Relaxed point defects in Ti3Cr2Si3 (P63/mcm)

Each is one defect in a periodic cell, named by the atoms that it adds and removes. Nearby atoms may have rearranged, and its site needn't be the most stable one. Unless it was free, the lattice is the bulk crystal's, which may come from another functional.

One Ti vacancy (Cr24Si36Ti35), relaxed in r2SCAN:
95
Lattice="0 0 -9.6484 0 -12.5348 0 -10.8554 6.2674 0" pbc="T T T"
Cr -10.843 -2.102 -9.636
Cr -10.843 2.101 -9.636
Ti -0.884 -11.051 -8.443
Si -2.163 -8.805 -8.442
Ti -4.51 -7.764 -8.443
Si -6.652 -6.267 -8.442
Ti -1.852 -6.267 -8.442
Ti -4.51 -4.771 -8.442
Si -9.365 -3.894 -8.442
Si -2.163 -3.73 -8.442
Si -5.777 -2.53 -8.442
Ti -8.143 -1.577 -8.442
Ti -0.884 -1.484 -8.442
Si -10.145 0 -8.442
Ti -5.524 0 -8.442
Si -2.946 0 -8.442
Ti -8.143 1.577 -8.442
Si -5.777 2.53 -8.442
Si -9.365 3.894 -8.442
Cr -7.222 -4.165 -7.23
Cr -10.843 -2.101 -7.248
Cr -3.624 -2.093 -7.233
Cr -10.843 2.102 -7.248
Cr -3.624 2.092 -7.233
Cr -7.222 4.165 -7.23
Si -7.952 -6.267 -6.084
Si -1.466 -10.006 -6.035
Si -5.077 -8.791 -6.028
Ti -2.739 -7.778 -6.031
Ti -5.397 -6.267 -6.045
Si -0.678 -6.267 -6.035
Ti -10 -4.77 -6.027
Ti -2.739 -4.757 -6.031
Si -5.077 -3.744 -6.028
Si -8.695 -2.544 -6.017
Si -1.466 -2.529 -6.035
Ti -6.362 -1.527 -6.03
Ti -8.963 0 -6.038
Si -4.326 0 -6.034
Ti -1.766 0 -6.034
Ti -6.361 1.527 -6.03
Si -8.695 2.543 -6.017
Ti -10 4.769 -6.028
Cr -7.234 -8.349 -4.818
Cr -7.234 -4.186 -4.818
Cr -10.849 -2.096 -4.824
Cr -3.623 -2.091 -4.822
Cr -10.849 2.096 -4.824
Cr -3.623 2.09 -4.822
Ti -0.876 -11.018 -3.618
Si -2.155 -8.798 -3.618
Ti -4.488 -7.778 -3.618
Ti -9.088 -6.267 -3.618
Si -6.535 -6.267 -3.618
Ti -1.852 -6.267 -3.618
Ti -4.488 -4.757 -3.618
Si -9.391 -3.75 -3.618
Si -2.155 -3.737 -3.618
Si -5.777 -2.537 -3.618
Ti -8.11 -1.529 -3.618
Ti -0.876 -1.516 -3.618
Si -10.148 0 -3.618
Ti -5.492 0 -3.618
Si -2.927 0 -3.618
Ti -8.11 1.529 -3.618
Si -5.777 2.537 -3.618
Si -9.391 3.75 -3.618
Cr -7.234 -8.349 -2.418
Cr -7.234 -4.186 -2.418
Cr -10.849 -2.096 -2.412
Cr -3.623 -2.09 -2.414
Cr -10.849 2.096 -2.412
Cr -3.623 2.091 -2.414
Si -1.466 -10.006 -1.201
Si -5.077 -8.79 -1.209
Ti -2.739 -7.778 -1.205
Si -7.952 -6.267 -1.152
Ti -5.397 -6.267 -1.192
Si -0.678 -6.267 -1.202
Ti -10 -4.769 -1.208
Ti -2.739 -4.757 -1.205
Si -5.077 -3.744 -1.209
Si -8.695 -2.543 -1.22
Si -1.466 -2.529 -1.201
Ti -6.361 -1.527 -1.206
Ti -8.963 0 -1.198
Si -4.326 0 -1.202
Ti -1.766 0 -1.202
Ti -6.362 1.527 -1.206
Si -8.695 2.544 -1.22
Ti -10 4.77 -1.209
Cr -7.222 -4.165 -0.006
Cr -3.624 -2.092 -0.003
Cr -3.624 2.093 -0.003
Cr -7.222 4.165 -0.006

One Cr vacancy (Cr23Si36Ti36, net moment 2.5 μB), relaxed in r2SCAN:
95
Lattice="0 0 -9.6484 0 -12.5348 0 -10.8554 6.2674 0" pbc="T T T"
Cr -7.237 4.178 -9.645
Ti -0.889 -11.034 -8.428
Si -2.128 -8.791 -8.441
Ti -4.49 -7.797 -8.438
Ti -9.095 -6.257 -8.438
Si -6.532 -6.267 -8.446
Ti -1.874 -6.248 -8.428
Ti -4.483 -4.756 -8.444
Si -9.415 -3.715 -8.441
Si -2.152 -3.729 -8.444
Si -5.772 -2.539 -8.444
Ti -8.092 -1.521 -8.428
Ti -0.876 -1.505 -8.444
Si -10.168 -0.029 -8.441
Ti -5.496 -0.007 -8.444
Si -2.931 0.001 -8.444
Ti -8.126 1.519 -8.438
Si -5.78 2.523 -8.446
Si -9.399 3.744 -8.446
Cr 0 -8.357 -7.265
Cr -3.625 -10.44 -7.233
Cr -7.239 -4.187 -7.233
Cr -3.618 -2.089 -7.234
Cr -10.847 2.092 -7.233
Cr -7.237 4.178 -7.235
Si -1.468 -10.005 -6.023
Si -5.081 -8.801 -6.028
Ti -2.749 -7.776 -6.023
Si -7.93 -6.267 -6.028
Ti -5.362 -6.272 -6.031
Si -0.694 -6.261 -6.023
Ti -9.984 -4.76 -6.023
Ti -2.731 -4.737 -6.035
Si -5.073 -3.746 -6.035
Si -8.694 -2.536 -6.023
Si -1.457 -2.52 -6.035
Ti -6.355 -1.533 -6.035
Ti -8.978 0.001 -6.023
Si -4.326 -0.002 -6.035
Ti -1.769 0.003 -6.035
Ti -6.369 1.513 -6.031
Si -8.7 2.534 -6.028
Ti -9.979 4.759 -6.031
Cr 0 -8.357 -4.824
Cr -7.226 -4.185 -4.824
Cr 0 -4.166 -4.824
Cr -3.618 -2.089 -4.828
Cr -3.629 2.083 -4.824
Cr -7.237 4.178 -4.821
Ti -0.872 -11.027 -3.626
Si -2.162 -8.803 -3.626
Ti -4.5 -7.801 -3.613
Ti -9.087 -6.264 -3.613
Si -6.529 -6.269 -3.613
Ti -1.877 -6.266 -3.626
Ti -4.487 -4.755 -3.617
Si -9.388 -3.738 -3.626
Si -2.156 -3.734 -3.62
Si -5.774 -2.534 -3.62
Ti -8.106 -1.509 -3.626
Ti -0.876 -1.508 -3.617
Si -10.161 0.006 -3.626
Ti -5.493 -0.005 -3.617
Si -2.926 0 -3.62
Ti -8.124 1.53 -3.613
Si -5.783 2.522 -3.613
Si -9.399 3.747 -3.613
Cr 0 -8.357 -2.384
Cr -7.23 -4.172 -2.415
Cr -0.008 -4.175 -2.415
Cr -3.618 -2.089 -2.414
Cr -3.617 2.08 -2.415
Cr -7.237 4.178 -2.414
Si -1.441 -9.982 -1.208
Si -5.083 -8.806 -1.205
Ti -2.763 -7.788 -1.221
Si -7.924 -6.266 -1.205
Ti -5.36 -6.274 -1.204
Si -0.688 -6.296 -1.208
Ti -9.966 -4.767 -1.221
Ti -2.729 -4.748 -1.21
Si -5.076 -3.744 -1.202
Si -8.727 -2.524 -1.208
Si -1.457 -2.524 -1.202
Ti -6.366 -1.53 -1.21
Ti -8.981 0.02 -1.221
Si -4.323 0 -1.202
Ti -1.76 0.01 -1.21
Ti -6.372 1.511 -1.204
Si -8.704 2.538 -1.205
Ti -9.979 4.763 -1.204
Cr -3.596 -10.433 0
Cr -7.259 -4.165 0
Cr 0 -4.204 0
Cr -3.618 -2.089 -0.003

One Si vacancy (Cr24Si35Ti36, net moment 1.1 μB), relaxed in r2SCAN:
95
Lattice="0 0 -9.6484 0 -12.5348 0 -10.8554 6.2674 0" pbc="T T T"
Cr 0 -8.368 -9.641
Cr -10.853 2.103 -9.642
Cr -7.214 4.154 -9.647
Ti -0.856 -11.049 -8.443
Si -2.174 -8.807 -8.442
Ti -4.542 -7.753 -8.446
Ti -8.589 -6.267 -8.442
Ti -1.877 -6.267 -8.442
Ti -4.542 -4.782 -8.439
Si -9.374 -3.787 -8.442
Si -2.174 -3.727 -8.443
Si -5.77 -2.522 -8.446
Ti -8.121 -1.53 -8.443
Ti -0.856 -1.486 -8.442
Si -10.163 0 -8.442
Ti -5.488 0 -8.442
Si -2.92 0 -8.442
Ti -8.121 1.53 -8.442
Si -5.77 2.522 -8.438
Si -9.374 3.787 -8.443
Cr -7.214 -4.154 -7.238
Cr 0 -4.167 -7.243
Cr -10.853 -2.103 -7.243
Cr -3.617 -2.086 -7.231
Cr -3.618 2.086 -7.235
Cr -7.226 4.142 -7.226
Si -1.456 -10.012 -6.038
Si -5.079 -8.793 -6.032
Ti -2.741 -7.787 -6.032
Si -7.888 -6.269 -5.979
Ti -5.351 -6.267 -6.017
Si -0.697 -6.267 -6.035
Ti -9.977 -4.784 -6.041
Ti -2.739 -4.744 -6.036
Si -5.074 -3.742 -6.025
Si -8.703 -2.541 -6.027
Si -1.454 -2.521 -6.036
Ti -6.361 -1.522 -6.032
Ti -8.99 -0.002 -6.03
Si -4.322 -0.001 -6.031
Ti -1.767 0 -6.023
Ti -6.363 1.518 -6.031
Si -8.705 2.536 -6.024
Ti -9.975 4.78 -6.041
Cr -0.007 -8.359 -4.823
Cr -7.228 -4.167 -4.814
Cr -0.004 -4.175 -4.823
Cr -3.616 -2.086 -4.823
Cr -3.618 2.086 -4.825
Cr -7.228 4.166 -4.809
Ti -0.877 -11.019 -3.619
Si -2.161 -8.799 -3.617
Ti -4.499 -7.794 -3.619
Ti -9.097 -6.267 -3.618
Si -6.535 -6.267 -3.618
Ti -1.881 -6.267 -3.618
Ti -4.499 -4.741 -3.617
Si -9.395 -3.739 -3.62
Si -2.161 -3.735 -3.619
Si -5.773 -2.521 -3.62
Ti -8.117 -1.516 -3.62
Ti -0.877 -1.515 -3.618
Si -10.166 0 -3.618
Ti -5.488 0 -3.618
Si -2.922 0 -3.618
Ti -8.117 1.516 -3.616
Si -5.773 2.521 -3.616
Si -9.395 3.739 -3.616
Cr -0.004 -8.359 -2.413
Cr -7.228 -4.166 -2.427
Cr -0.007 -4.176 -2.413
Cr -3.618 -2.086 -2.411
Cr -3.616 2.086 -2.413
Cr -7.228 4.167 -2.422
Si -7.888 -6.266 -1.257
Si -1.454 -10.013 -1.2
Si -5.074 -8.793 -1.212
Ti -2.739 -7.791 -1.201
Ti -5.351 -6.267 -1.219
Si -0.697 -6.267 -1.201
Ti -9.975 -4.78 -1.195
Ti -2.741 -4.748 -1.205
Si -5.079 -3.742 -1.204
Si -8.705 -2.536 -1.213
Si -1.456 -2.523 -1.199
Ti -6.363 -1.518 -1.206
Ti -8.99 0.002 -1.206
Si -4.322 0.001 -1.205
Ti -1.767 0 -1.213
Ti -6.361 1.522 -1.204
Si -8.703 2.541 -1.21
Ti -9.977 4.784 -1.195
Cr -7.226 -4.142 -0.011
Cr -3.618 -2.086 -0.001
Cr -3.617 2.086 -0.005
